Relaxed point defects in Sr2PbO4 (Pbam)

Each is one defect in a periodic cell, named by the atoms that it adds and removes. Nearby atoms may have rearranged, and its site needn't be the most stable one. Unless it was free, the lattice is the bulk crystal's, which may come from another functional.

One interstitial Pb atom (O48Pb13Sr24, charge +3, atomic moments summing to 0.9 μB), loosely relaxed in r2SCAN:
85
Lattice="6.1689 -10.1289 0 6.1689 10.1289 0 6.1689 0 10.5393" pbc="T T T"
O 8.425 3.029 0.019
Pb 9.199 5.073 -0.001
Pb 6.826 2.592 1.538
Sr 5.648 7.162 1.579
Sr 6.635 -6.914 1.738
O 7.829 -4.567 1.734
Sr 5.691 -3.295 1.743
Sr 8.768 -1.874 1.734
Sr 2.64 -1.841 1.747
O 10.962 -0.547 1.728
O 1.396 0.5 1.747
O 7.553 0.517 1.698
Sr 3.523 1.855 1.748
O 4.418 4.522 1.735
O 10.594 4.482 1.73
O 4.814 -0.516 1.757
Sr 9.858 1.775 1.754
O 7.847 5.627 1.777
O 5.463 1.995 3.417
O 8.292 3.095 3.408
Sr 6.104 4.82 3.361
O 8.406 -7.039 3.505
Pb 9.089 -5.043 3.504
O 10.149 -3.203 3.487
O 7.004 -2.01 3.487
O 13.137 -2.007 3.499
Pb 6.126 -0.099 3.548
Pb 12.375 -0.018 3.501
O 11.533 1.931 3.515
Pb 9.325 5.029 3.487
O 10.089 7.002 3.505
Sr 9.698 -8.287 5.248
O 10.684 -5.638 5.216
O 4.749 -0.498 5.224
O 7.531 0.473 5.245
O 10.595 4.467 5.224
O 7.771 5.457 5.172
Sr 8.796 8.281 5.244
O 7.846 -4.577 5.28
Sr 5.697 -3.295 5.255
Sr 8.773 -1.869 5.259
O 10.959 -0.547 5.264
O 13.738 0.499 5.253
Sr 9.756 1.772 5.253
Sr 12.788 3.197 5.271
Sr 11.829 -3.055 5.383
Sr 6.721 2.907 5.467
O 8.431 -7.06 7.017
Pb 9.269 -5.128 7.031
O 10.04 -3.17 7.031
O 6.964 -2.009 6.987
Pb 12.365 0.008 7.012
O 11.512 1.932 7.02
O 8.482 3.044 7.044
Pb 9.224 5.023 7.007
O 10.047 6.966 6.971
O 13.167 -1.947 7.05
Pb 6.126 -0.086 7.057
O 5.296 1.862 7.065
O 14.016 -4.605 8.74
Sr 8.79 -1.87 8.75
O 10.917 -0.554 8.744
O 7.548 0.503 8.731
O 10.625 4.523 8.749
Sr 11.868 6.846 8.743
Sr 12.776 -6.92 8.801
O 10.593 -5.638 8.819
Sr 11.871 -3.322 8.781
Sr 14.964 -1.876 8.755
O 17.116 -0.572 8.789
O 13.684 0.469 8.814
Sr 9.694 1.797 8.772
Sr 15.851 1.761 8.783
Sr 12.767 3.245 8.752
O 14.021 5.522 8.798
Pb 12.257 -0.179 10.432
O 11.525 -8.19 10.519
O 10.073 -3.121 10.536
O 16.194 -3.136 10.493
O 13.157 -2.056 10.535
Pb 6.213 0.016 10.495
O 11.547 1.858 10.531
O 8.431 3.081 10.528
Pb 9.25 5.03 10.493
O 13.197 8.197 10.468

One interstitial Pb atom (O48Pb13Sr24, charge +1, atomic moments summing to 0.8 μB), loosely relaxed in r2SCAN:
85
Lattice="6.1689 -10.1289 0 6.1689 10.1289 0 6.1689 0 10.5393" pbc="T T T"
O 5.67 -8.534 -0.001
Pb 3.097 -5.05 -0.001
O 3.834 -3.063 -0.001
O 10.163 -2.972 -0.001
O 6.948 -1.969 -0.001
Pb 6.177 0.015 0
Pb 1.516 0.636 -0.001
O 2.212 3.049 0
O 6.773 8.469 -0.001
O 4.498 -5.576 1.732
O 7.887 -4.531 1.715
Sr 5.664 -3.23 1.734
O 4.795 -0.492 1.746
O 7.576 0.521 1.728
Sr 6.697 3.24 1.732
O 4.479 4.57 1.716
O 7.872 5.583 1.736
Sr 6.632 -6.848 1.84
Sr 8.665 -1.922 1.819
Sr 2.621 -1.811 1.835
Sr 9.74 1.849 1.83
Sr 3.694 1.961 1.844
Sr 5.744 6.841 1.84
O 10.746 -0.55 2.184
O 7.788 -9.542 2.313
O 8.445 -6.949 3.536
O 10.079 -3.127 3.525
O 6.951 -1.991 3.508
Pb 6.184 0.01 3.451
O 5.412 2.008 3.515
O 8.465 3.124 3.505
Pb 9.267 5.076 3.513
O 10.063 7.031 3.502
Pb 9.259 -5.038 3.562
O 13.143 -1.975 3.559
O 11.53 1.992 3.567
Pb 12.383 0.028 3.68
O 7.579 0.511 5.116
Sr 9.713 -8.307 5.245
Sr 5.719 -3.231 5.235
O 4.799 -0.493 5.175
Sr 6.632 3.269 5.233
O 10.657 4.574 5.249
O 7.871 5.598 5.24
O 10.658 -5.554 5.288
O 7.871 -4.532 5.297
Sr 11.888 -3.229 5.301
Sr 8.807 -1.803 5.252
Sr 9.713 1.822 5.291
Sr 12.801 3.269 5.305
Sr 8.807 8.327 5.286
O 10.967 -0.493 5.36
O 13.75 0.512 5.424
Pb 6.212 0.027 6.859
O 8.466 -7.005 7.032
Pb 9.267 -5.052 7.023
O 10.064 -3.098 7.036
O 6.974 -1.976 6.976
O 13.119 -1.99 7.029
O 5.36 1.993 6.971
O 11.58 2.009 7.023
O 8.445 3.18 7.001
Pb 9.258 5.091 6.975
O 10.079 7.001 7.011
Pb 12.352 0.01 7.084
O 7.786 0.586 8.226
O 10.744 9.578 8.354
Sr 12.801 -6.847 8.698
Sr 14.834 -1.923 8.717
Sr 8.789 -1.811 8.703
Sr 15.908 1.848 8.707
Sr 9.861 1.962 8.693
Sr 11.912 6.842 8.697
O 10.667 -5.577 8.806
O 14.055 -4.531 8.822
Sr 11.833 -3.23 8.802
O 10.965 -0.492 8.792
O 13.743 0.52 8.809
Sr 12.866 3.242 8.805
O 10.648 4.57 8.821
O 14.04 5.583 8.801
Pb 17.218 -0.62 10.538
O 11.568 1.994 10.538
O 14.703 3.087 10.538
Pb 9.265 5.086 10.538

O in place of one Sr atom (O49Pb12Sr23, charge +2, atomic moments summing to 1.7 μB), loosely relaxed in r2SCAN:
84
Lattice="6.1689 -10.1289 0 6.1689 10.1289 0 6.1689 0 10.5393" pbc="T T T"
Pb 9.251 -5.051 0.024
O 10.097 -3.112 0.027
Pb 6.163 -0.011 0.006
O 5.336 1.933 0.003
O 6.974 8.161 0.013
Sr 2.687 -1.912 1.74
O 4.791 -0.543 1.734
Sr 3.453 1.812 1.681
Sr 9.802 1.948 1.708
O 10.503 4.549 1.738
O 7.992 5.526 1.74
Sr 5.747 6.838 1.743
O 7.991 -4.381 1.807
Sr 5.772 -3.308 1.751
Sr 8.827 -1.736 1.75
O 1.456 0.317 1.82
O 7.565 0.581 1.75
Sr 6.63 3.149 1.785
O 10.977 -0.389 1.884
O 4.461 4.521 1.877
O 6.867 -7.267 2.532
O 11.98 2.309 3.228
O 7.998 -7.151 3.342
Pb 9.265 -4.875 3.46
O 10.154 -2.961 3.517
O 7.003 -1.932 3.501
Pb 12.438 -0.161 3.484
Pb 6.145 0.004 3.494
O 5.264 1.939 3.503
O 8.46 3.109 3.545
O 10.103 6.962 3.524
O 7.056 8.008 3.517
Pb 9.165 5.091 3.668
O 10.508 -5.666 5.127
O 10.961 -0.31 5.119
O 7.85 -4.58 5.155
Sr 8.816 -1.72 5.237
O 13.711 0.526 5.173
Sr 9.707 -8.345 5.275
Sr 11.891 -3.271 5.262
Sr 5.72 -3.182 5.267
O 4.772 -0.516 5.265
O 7.533 0.568 5.28
Sr 9.632 1.879 5.329
Sr 6.575 3.196 5.317
O 10.586 4.51 5.302
O 7.802 5.538 5.331
Sr 8.814 8.296 5.271
Sr 12.732 3.37 5.4
O 8.412 -7.007 6.99
Pb 9.247 -5.067 6.968
O 10.053 -3.118 6.957
O 7.017 -1.937 6.993
O 13.13 -1.918 6.965
Pb 6.161 0.007 7.038
Pb 12.333 0.027 7.029
O 5.311 1.952 7.037
O 11.509 1.972 7.006
O 10.042 7.003 7.001
O 8.391 3.108 7.075
Pb 9.231 5.052 7.12
O 10.619 -5.569 8.704
Sr 11.878 -3.21 8.748
O 10.943 -0.528 8.728
O 13.707 0.513 8.744
Sr 15.862 1.778 8.749
O 13.995 5.587 8.699
O 14.026 -4.503 8.821
Sr 8.78 -1.817 8.761
Sr 14.952 -1.849 8.775
O 7.569 0.506 8.806
Sr 9.705 1.817 8.775
Sr 12.769 3.22 8.807
O 10.674 4.582 8.779
Sr 11.852 6.933 8.757
O 10.956 9.549 8.755
Sr 12.781 -6.894 8.98
Pb 9.196 -5.056 10.369
O 11.438 -8.275 10.482
O 10.09 -3.163 10.498
O 13.156 -1.953 10.536
Pb 6.187 -0.002 10.534
O 8.553 3.135 10.499
O 14.603 3.121 10.503

O in place of one Sr atom (O49Pb12Sr23, charge -2), loosely relaxed in r2SCAN:
84
Lattice="6.1689 -10.1289 0 6.1689 10.1289 0 6.1689 0 10.5393" pbc="T T T"
Pb 0.035 -0.04 0.009
Pb 6.168 -0.007 0.007
Pb 3.131 5.084 0.027
O 8.15 -4.277 1.736
Sr 8.829 -1.8 1.74
O 11.006 -0.587 1.734
O 4.768 -0.48 1.741
O 7.582 0.538 1.749
Sr 3.365 1.894 1.739
Sr 6.651 3.141 1.746
O 4.576 4.559 1.745
O 7.89 5.544 1.725
Sr 5.739 6.872 1.735
Sr 5.825 -3.426 1.765
Sr 2.694 -1.878 1.751
O 1.441 0.315 1.76
Sr 9.946 1.962 1.762
O 10.47 4.46 1.9
O 5.725 -5.763 2.295
Pb 9.304 -5.032 3.461
O 10.143 -3.075 3.524
O 6.98 -1.96 3.488
Pb 12.362 -0.09 3.498
Pb 6.156 -0.009 3.484
O 5.341 1.937 3.522
O 10.08 6.99 3.52
O 7.029 8.088 3.518
O 8.606 -6.987 3.571
O 11.377 1.71 3.649
O 8.391 3.106 3.569
Pb 9.152 5.083 3.629
Sr 12.718 3.309 4.831
O 7.887 -4.487 5.22
Sr 5.705 -3.247 5.249
Sr 8.788 -1.869 5.247
O 13.77 0.451 5.235
Sr 9.701 -8.316 5.269
O 10.693 -5.533 5.278
Sr 11.869 -3.212 5.294
O 10.97 -0.635 5.33
O 4.784 -0.539 5.266
O 7.547 0.479 5.282
Sr 9.658 1.788 5.319
Sr 6.594 3.221 5.33
O 10.578 4.55 5.315
O 7.811 5.585 5.331
Sr 8.805 8.293 5.277
O 8.402 -7.009 6.947
Pb 9.244 -5.079 6.944
O 10.059 -3.124 7.043
O 7.008 -1.966 7.003
O 13.183 -1.958 7.04
Pb 6.168 -0.009 7.031
Pb 12.352 0.003 6.991
O 11.523 1.951 6.964
O 10.062 7.014 7.01
O 5.352 1.95 7.057
O 8.387 3.111 7.09
Pb 9.245 5.049 7.079
Sr 15.862 1.801 8.742
Sr 12.781 3.223 8.677
O 14.011 5.578 8.727
Sr 11.885 6.911 8.743
O 10.975 9.538 8.731
O 10.618 -5.585 8.762
O 14.049 -4.509 8.806
Sr 11.894 -3.231 8.773
Sr 8.811 -1.831 8.761
Sr 14.97 -1.844 8.787
O 10.961 -0.538 8.774
O 7.6 0.478 8.781
O 13.73 0.505 8.752
Sr 9.738 1.808 8.764
O 10.688 4.585 8.753
Sr 12.794 -6.898 9.009
O 11.439 -8.319 10.421
Pb 9.178 -5.044 10.433
O 8.589 3.132 10.44
O 10.114 -3.16 10.534
O 16.311 -3.086 10.491
O 13.16 -1.958 10.537
O 11.531 1.946 10.503
O 14.611 3.117 10.496
O 13.204 8.124 10.506

O in place of one Sr atom (O49Pb12Sr23, charge +1, atomic moments summing to 0.9 μB), loosely relaxed in r2SCAN:
84
Lattice="6.1689 -10.1289 0 6.1689 10.1289 0 6.1689 0 10.5393" pbc="T T T"
Pb 9.252 -5.047 0.01
O 10.092 -3.104 0.005
O 6.982 -1.961 0.003
Pb 6.153 -0.013 0.014
O 6.968 8.161 0.002
Sr 5.77 -3.384 1.749
Sr 2.684 -1.909 1.736
O 4.769 -0.512 1.735
Sr 3.424 1.84 1.692
Sr 9.882 2.004 1.724
O 7.843 5.538 1.735
Sr 5.724 6.851 1.747
O 8.024 -4.36 1.799
Sr 8.816 -1.732 1.751
O 1.461 0.304 1.805
O 7.558 0.571 1.752
Sr 6.628 3.149 1.779
O 10.513 4.556 1.75
O 10.988 -0.39 1.88
O 4.433 4.511 1.879
O 6.852 -7.263 2.595
O 11.994 2.215 3.334
O 8.035 -7.133 3.408
Pb 9.249 -4.886 3.47
O 10.143 -2.962 3.529
O 6.995 -1.939 3.497
Pb 12.445 -0.139 3.485
Pb 6.14 0.004 3.48
O 5.26 1.944 3.509
O 8.45 3.093 3.53
Pb 9.197 5.079 3.535
O 10.099 6.987 3.511
O 7.047 8.024 3.516
O 10.507 -5.657 5.138
O 10.962 -0.31 5.121
O 7.854 -4.551 5.173
Sr 8.816 -1.73 5.24
O 13.726 0.488 5.201
Sr 9.696 -8.338 5.273
Sr 11.892 -3.283 5.252
Sr 5.706 -3.179 5.256
O 4.774 -0.518 5.265
O 7.537 0.565 5.273
Sr 9.648 1.892 5.304
Sr 6.586 3.205 5.293
O 10.585 4.524 5.275
O 7.831 5.543 5.278
Sr 8.81 8.272 5.262
Sr 12.731 3.401 5.398
O 8.412 -7.005 7
Pb 9.249 -5.063 7.018
O 10.061 -3.115 6.961
O 7.012 -1.943 6.992
O 13.121 -1.936 6.968
Pb 6.166 0.01 7.035
Pb 12.335 0.022 7.018
O 5.317 1.957 7.03
O 11.519 1.974 7.004
O 10.049 7.009 7.001
O 8.392 3.108 7.056
Pb 9.229 5.056 7.06
O 10.625 -5.565 8.731
O 10.944 -0.528 8.729
O 13.701 0.503 8.748
O 14.02 5.583 8.741
O 10.955 9.554 8.75
O 14.03 -4.502 8.794
Sr 11.87 -3.214 8.759
Sr 14.946 -1.854 8.767
Sr 8.783 -1.836 8.767
O 7.576 0.495 8.794
Sr 9.707 1.821 8.764
Sr 15.856 1.783 8.752
Sr 12.78 3.23 8.814
O 10.67 4.581 8.755
Sr 11.86 6.918 8.752
Sr 12.782 -6.883 8.961
O 11.458 -8.284 10.454
O 10.089 -3.14 10.507
Pb 6.195 -0.009 10.534
O 11.496 1.938 10.535
O 8.543 3.143 10.481
O 14.609 3.097 10.517
Pb 15.396 5.061 10.494

O in place of one Sr atom (O49Pb12Sr23, charge -1, atomic moments summing to 0.9 μB), loosely relaxed in r2SCAN:
84
Lattice="6.1689 -10.1289 0 6.1689 10.1289 0 6.1689 0 10.5393" pbc="T T T"
O 3.952 -3.202 0.019
Pb 0.035 -0.033 0.013
Pb 6.164 -0.002 0.001
Pb 3.112 5.081 0.027
O 8.06 -4.317 1.736
Sr 8.836 -1.806 1.744
O 4.8 -0.55 1.745
O 10.992 -0.579 1.743
O 7.586 0.537 1.746
Sr 9.865 1.845 1.746
Sr 3.353 1.902 1.743
Sr 6.634 3.158 1.748
O 4.557 4.573 1.745
O 7.969 5.541 1.73
Sr 5.741 6.874 1.743
Sr 5.816 -3.276 1.764
Sr 2.671 -1.885 1.752
O 1.443 0.319 1.75
O 10.677 4.408 1.904
O 5.824 -5.929 2.234
Pb 9.278 -5.044 3.456
O 10.116 -3.091 3.517
O 6.99 -1.951 3.502
Pb 6.162 0 3.492
Pb 12.371 -0.047 3.482
O 5.342 1.942 3.508
O 8.433 3.124 3.527
O 10.1 6.963 3.506
O 7.022 8.111 3.519
O 8.573 -6.99 3.578
O 11.415 1.794 3.599
Pb 9.143 5.096 3.664
Sr 12.764 3.264 4.988
O 7.881 -4.499 5.232
O 13.757 0.481 5.239
Sr 9.717 -8.317 5.266
O 10.684 -5.544 5.282
Sr 5.718 -3.244 5.273
Sr 11.865 -3.21 5.28
Sr 8.796 -1.838 5.253
O 10.972 -0.592 5.308
O 4.789 -0.537 5.262
O 7.546 0.506 5.276
Sr 9.682 1.796 5.3
Sr 6.603 3.22 5.324
O 10.582 4.546 5.299
O 7.812 5.583 5.326
Sr 8.802 8.313 5.273
Pb 9.25 -5.08 6.931
O 8.4 -7.009 6.956
O 10.053 -3.121 7.038
O 7.01 -1.958 7.007
O 13.176 -1.956 7.029
Pb 6.173 -0.003 7.035
Pb 12.345 -0.001 6.998
O 11.528 1.954 6.971
O 10.052 7.013 7.001
O 5.357 1.956 7.053
O 8.398 3.114 7.073
Pb 9.249 5.05 7.105
Sr 15.862 1.802 8.733
Sr 12.775 3.216 8.698
O 13.985 5.584 8.717
O 10.968 9.546 8.727
O 10.603 -5.587 8.766
O 14.036 -4.511 8.803
Sr 11.888 -3.236 8.76
Sr 8.802 -1.822 8.764
Sr 14.963 -1.842 8.78
O 10.953 -0.541 8.778
O 7.593 0.485 8.789
O 13.722 0.509 8.758
Sr 9.728 1.81 8.762
O 10.689 4.583 8.753
Sr 11.862 6.92 8.752
Sr 12.789 -6.904 9.001
O 11.426 -8.314 10.441
O 8.573 3.134 10.445
Pb 15.304 5.086 10.365
O 16.285 -3.091 10.511
O 13.156 -1.955 10.534
O 11.518 1.943 10.521
O 14.616 3.118 10.513
O 13.194 8.122 10.51

O in place of one Pb atom (O49Pb11Sr24, charge +2, atomic moments summing to 3.3 μB), loosely relaxed in r2SCAN:
84
Lattice="6.1689 -10.1289 0 6.1689 10.1289 0 6.1689 0 10.5393" pbc="T T T"
Pb 9.245 -5.07 0.02
O 10.081 -3.11 0.003
O 6.936 -1.998 0.014
O 5.414 1.981 0.016
O 2.242 3.09 0.008
O 5.319 -8.601 0.087
O 11.902 0.249 0.493
O 10.984 -0.323 1.366
O 4.483 -5.65 1.744
O 7.862 -4.554 1.747
Sr 5.68 -3.286 1.747
Sr 8.73 -1.883 1.716
O 4.803 -0.489 1.715
O 7.606 0.482 1.735
O 7.866 5.563 1.748
Sr 6.68 -6.969 1.801
Sr 2.634 -1.738 1.784
Sr 3.593 1.877 1.776
Sr 9.625 1.923 1.836
Sr 6.618 3.267 1.755
O 4.465 4.551 1.757
Sr 5.732 6.848 1.754
O 7.73 -9.546 2.151
Pb 6.182 -0.005 3.425
O 8.424 -6.972 3.538
Pb 9.248 -5.028 3.525
O 10.078 -3.064 3.469
O 6.986 -1.974 3.478
O 13.114 -1.954 3.51
O 11.496 1.913 3.516
O 5.392 1.966 3.504
Pb 9.248 5.081 3.515
O 10.058 7.019 3.505
O 8.417 3.145 3.557
Pb 12.519 0.067 3.712
O 4.775 -0.525 5.147
Sr 9.721 -8.278 5.229
Sr 5.719 -3.232 5.244
Sr 8.809 -1.837 5.239
O 7.585 0.506 5.166
O 10.642 -5.558 5.266
O 7.875 -4.526 5.284
Sr 11.873 -3.229 5.271
O 10.988 -0.501 5.277
Sr 9.718 1.824 5.315
Sr 6.614 3.257 5.271
Sr 12.795 3.274 5.303
O 10.632 4.559 5.3
O 7.874 5.587 5.306
Sr 8.797 8.287 5.297
O 13.791 0.521 5.425
Pb 6.168 -0.011 6.792
O 8.449 -7.019 7.035
Pb 9.266 -5.068 7.028
O 10.072 -3.113 7.04
O 13.108 -1.98 7.035
O 6.996 -1.925 6.995
O 5.342 1.909 7.024
O 11.565 1.969 7.039
O 8.413 3.077 7.049
Pb 9.251 5.061 7.028
O 10.077 7.05 7.025
Pb 12.33 -0.01 7.102
O 10.768 9.423 8.337
O 7.722 0.683 8.375
Sr 8.822 -1.784 8.732
Sr 15.826 1.766 8.723
Sr 11.863 6.913 8.749
Sr 12.826 -6.969 8.772
O 10.668 -5.651 8.812
O 14.033 -4.579 8.773
Sr 11.849 -3.298 8.794
Sr 14.848 -1.947 8.792
O 10.936 -0.478 8.811
O 13.739 0.47 8.816
Sr 9.83 1.929 8.813
Sr 12.831 3.276 8.798
O 10.634 4.548 8.778
O 14.038 5.596 8.787
Pb 9.254 -5.062 10.534
O 10.04 -3.101 10.532
Pb 12.345 -0.006 10.533
O 14.648 3.09 10.524
O 13.271 8.008 10.519

O in place of one Pb atom (O49Pb11Sr24, charge -2), loosely relaxed in r2SCAN:
84
Lattice="6.1689 -10.1289 0 6.1689 10.1289 0 6.1689 0 10.5393" pbc="T T T"
O 6.988 -1.978 0
O 5.391 1.971 0.002
O 2.264 3.073 0.017
O 8.446 3.104 0.002
O 11.439 1.627 0.19
O 11.595 0.169 0.428
O 7.859 -4.576 1.738
Sr 5.694 -3.268 1.747
Sr 8.783 -1.83 1.715
Sr 2.557 -1.729 1.697
O 4.821 -0.504 1.708
O 10.935 -0.256 1.696
O 7.591 0.506 1.733
O 4.481 4.573 1.743
Sr 5.791 6.925 1.682
Sr 6.679 -7.019 1.799
O 4.493 -5.641 1.751
Sr 3.609 1.878 1.786
Sr 9.644 1.931 1.841
Sr 6.622 3.259 1.758
O 7.878 5.501 1.801
O 7.876 -9.537 2.307
O 8.451 -6.953 3.549
Pb 9.258 -5.009 3.509
O 10.072 -3.047 3.474
O 7.019 -1.994 3.461
O 13.127 -1.961 3.527
Pb 6.19 -0.009 3.476
O 5.388 1.988 3.498
Pb 9.261 5.079 3.526
O 10.063 7.035 3.482
Pb 12.478 0.069 3.606
O 11.507 1.976 3.586
O 8.425 3.122 3.571
O 4.809 -0.524 5.109
O 7.57 0.486 5.145
Sr 9.727 -8.341 5.247
O 10.662 -5.524 5.245
Sr 5.715 -3.224 5.248
O 7.879 -4.536 5.269
Sr 11.877 -3.207 5.251
Sr 8.787 -1.83 5.29
O 10.972 -0.509 5.267
Sr 9.685 1.798 5.329
Sr 6.613 3.269 5.268
Sr 12.806 3.261 5.305
O 10.66 4.557 5.259
O 7.858 5.599 5.256
Sr 8.832 8.323 5.271
O 13.743 0.517 5.423
O 8.466 -7.049 7.018
Pb 9.287 -5.09 7.035
O 10.084 -3.123 7.043
O 6.98 -2.011 6.961
O 13.136 -1.976 7.024
Pb 6.164 -0.004 6.982
O 5.355 2.025 6.964
O 11.526 1.97 7.04
O 8.436 3.147 7.026
Pb 9.251 5.065 7.026
O 10.056 6.978 6.991
Pb 12.322 -0.007 7.069
O 16.781 -0.506 8.137
O 7.784 0.572 8.28
Sr 14.947 -1.864 8.737
O 14.051 5.511 8.726
Sr 12.837 -7.1 8.788
O 10.69 -5.651 8.824
O 14.017 -4.606 8.797
Sr 11.872 -3.283 8.786
Sr 8.703 -1.758 8.809
O 10.96 -0.515 8.805
O 13.705 0.509 8.811
Sr 15.901 1.711 8.754
Sr 9.748 1.835 8.781
Sr 12.823 3.239 8.787
O 10.654 4.557 8.807
Sr 11.907 7.011 8.807
O 10.116 -3.134 10.535
O 16.22 -3.092 10.537
Pb 12.344 -0.009 10.534
Pb 9.246 5.061 10.526
Pb 15.397 5.084 10.526
O 13.29 7.876 10.534

O in place of one Pb atom (O49Pb11Sr24, charge -4), loosely relaxed in r2SCAN:
84
Lattice="6.1689 -10.1289 0 6.1689 10.1289 0 6.1689 0 10.5393" pbc="T T T"
O 5.035 -7.271 0.006
Sr 6.68 -7.111 1.746
O 7.863 -4.63 1.738
Sr 2.542 -1.789 1.724
O 4.814 -0.544 1.714
O 7.565 0.492 1.715
Sr 9.808 1.738 1.737
O 4.501 4.55 1.73
Sr 5.745 6.982 1.716
Sr 5.693 -3.284 1.761
Sr 8.784 -1.882 1.778
Sr 3.598 1.806 1.78
Sr 6.661 3.221 1.759
O 7.855 5.504 1.796
O 4.479 -5.51 1.856
O 1.694 0.507 2.329
O 10.632 -0.538 2.371
O 8.482 -7.02 3.544
Pb 9.271 -5.093 3.512
O 10.055 -3.167 3.536
O 6.995 -2.019 3.49
Pb 6.188 -0.027 3.472
Pb 12.348 -0.032 3.538
O 5.371 1.961 3.494
O 8.467 3.059 3.513
Pb 9.261 5.053 3.514
O 10.053 7.038 3.526
O 13.154 -2.044 3.582
O 11.542 1.991 3.58
O 4.812 -0.533 5.123
O 7.554 0.486 5.136
Sr 9.714 -8.37 5.266
O 10.67 -5.586 5.26
O 7.852 -4.599 5.268
Sr 5.714 -3.261 5.255
Sr 11.885 -3.26 5.278
Sr 8.821 -1.799 5.26
Sr 9.715 1.76 5.268
Sr 6.64 3.209 5.254
Sr 12.811 3.211 5.281
O 10.67 4.541 5.274
O 7.853 5.529 5.263
Sr 8.82 8.328 5.273
O 10.982 -0.532 5.409
O 13.721 0.485 5.399
O 8.465 -7.077 7.021
Pb 9.253 -5.085 7.018
O 10.051 -3.097 7.007
O 6.985 -2.045 6.95
O 13.165 -2.019 7.043
Pb 6.176 -0.033 6.994
O 5.372 1.991 6.953
O 11.541 1.962 7.04
O 8.48 3.111 6.991
Pb 9.271 5.037 7.021
O 10.056 6.962 6.997
Pb 12.354 -0.029 7.064
O 7.864 0.505 8.199
O 10.629 9.591 8.161
O 10.647 -5.512 8.674
O 14.024 5.506 8.74
Sr 12.842 -7.106 8.789
O 14.033 -4.628 8.796
Sr 11.864 -3.281 8.774
Sr 14.953 -1.883 8.756
Sr 8.71 -1.789 8.81
O 10.982 -0.545 8.823
O 13.733 0.493 8.819
Sr 15.976 1.741 8.799
Sr 9.766 1.804 8.752
Sr 12.832 3.224 8.774
O 10.67 4.55 8.803
Sr 11.912 6.985 8.818
O 11.71 -8.675 10.521
Pb 9.271 -5.096 10.536
O 10.113 -3.155 10.536
O 16.218 -3.114 10.538
O 13.153 -2.004 10.538
Pb 12.358 -0.028 10.537
O 11.554 1.943 10.535
O 8.495 3.033 10.535
O 14.558 3.102 10.537
Pb 9.262 5.03 10.537
O 13.26 7.912 10.537

O in place of one Pb atom (O49Pb11Sr24, charge +3, atomic moments summing to 2.4 μB), loosely relaxed in r2SCAN:
84
Lattice="6.1689 -10.1289 0 6.1689 10.1289 0 6.1689 0 10.5393" pbc="T T T"
O 3.861 -3.096 0.003
O 10.081 -3.116 0.014
O 6.932 -2.009 0.021
Pb 6.188 -0.006 0.01
O 2.232 3.093 0.009
O 5.335 -8.613 0.054
O 11.903 0.236 0.403
O 11.05 -0.338 1.291
O 4.48 -5.651 1.745
Sr 5.683 -3.293 1.748
Sr 8.719 -1.899 1.725
O 4.798 -0.465 1.712
O 7.618 0.471 1.741
Sr 3.684 1.944 1.737
O 7.869 5.581 1.749
Sr 5.731 6.848 1.746
Sr 6.666 -6.921 1.787
O 7.868 -4.574 1.771
Sr 2.675 -1.745 1.796
Sr 9.618 1.918 1.823
Sr 6.65 3.287 1.752
O 4.457 4.536 1.768
O 7.805 -9.366 2.349
Pb 6.184 -0.005 3.433
O 8.396 -7.066 3.502
Pb 9.255 -5.039 3.511
O 10.092 -3.059 3.463
O 6.971 -1.98 3.473
O 13.107 -1.879 3.466
O 11.473 1.878 3.498
O 5.414 1.972 3.499
Pb 9.246 5.078 3.516
O 10.049 7.022 3.501
O 8.423 3.141 3.552
Pb 12.434 0.056 3.836
O 4.769 -0.531 5.145
Sr 9.721 -8.312 5.211
O 10.618 -5.582 5.225
O 7.873 -4.572 5.227
Sr 5.714 -3.238 5.239
Sr 8.792 -1.851 5.231
O 7.581 0.498 5.168
Sr 11.867 -3.235 5.266
O 10.94 -0.516 5.343
Sr 9.691 1.826 5.33
Sr 6.61 3.255 5.263
Sr 12.785 3.258 5.303
O 10.629 4.556 5.294
O 7.871 5.6 5.295
Sr 8.797 8.287 5.31
O 13.764 0.513 5.462
Pb 6.163 -0.019 6.79
O 8.447 -7.024 7.017
Pb 9.267 -5.085 7.031
O 10.068 -3.138 7.021
O 13.095 -1.983 7.037
O 6.99 -1.935 6.99
O 5.342 1.903 7.016
O 11.56 1.962 7.042
O 8.413 3.088 7.047
Pb 9.25 5.066 7.024
O 10.079 7.049 7.03
Pb 12.325 -0.014 7.16
O 7.715 0.677 8.384
O 10.774 9.419 8.353
Sr 8.819 -1.789 8.718
Sr 15.822 1.768 8.702
Sr 12.827 -6.963 8.756
O 10.669 -5.652 8.803
O 14.03 -4.574 8.777
Sr 11.844 -3.301 8.797
Sr 14.847 -1.952 8.798
O 10.933 -0.481 8.841
O 13.746 0.46 8.837
Sr 9.827 1.931 8.813
Sr 12.83 3.29 8.79
O 10.633 4.552 8.783
O 14.042 5.602 8.778
Sr 11.869 6.925 8.756
Pb 9.255 -5.059 10.527
Pb 15.411 -5.072 10.537
O 11.619 1.996 10.538
O 14.657 3.095 10.517
O 13.279 8.066 10.537
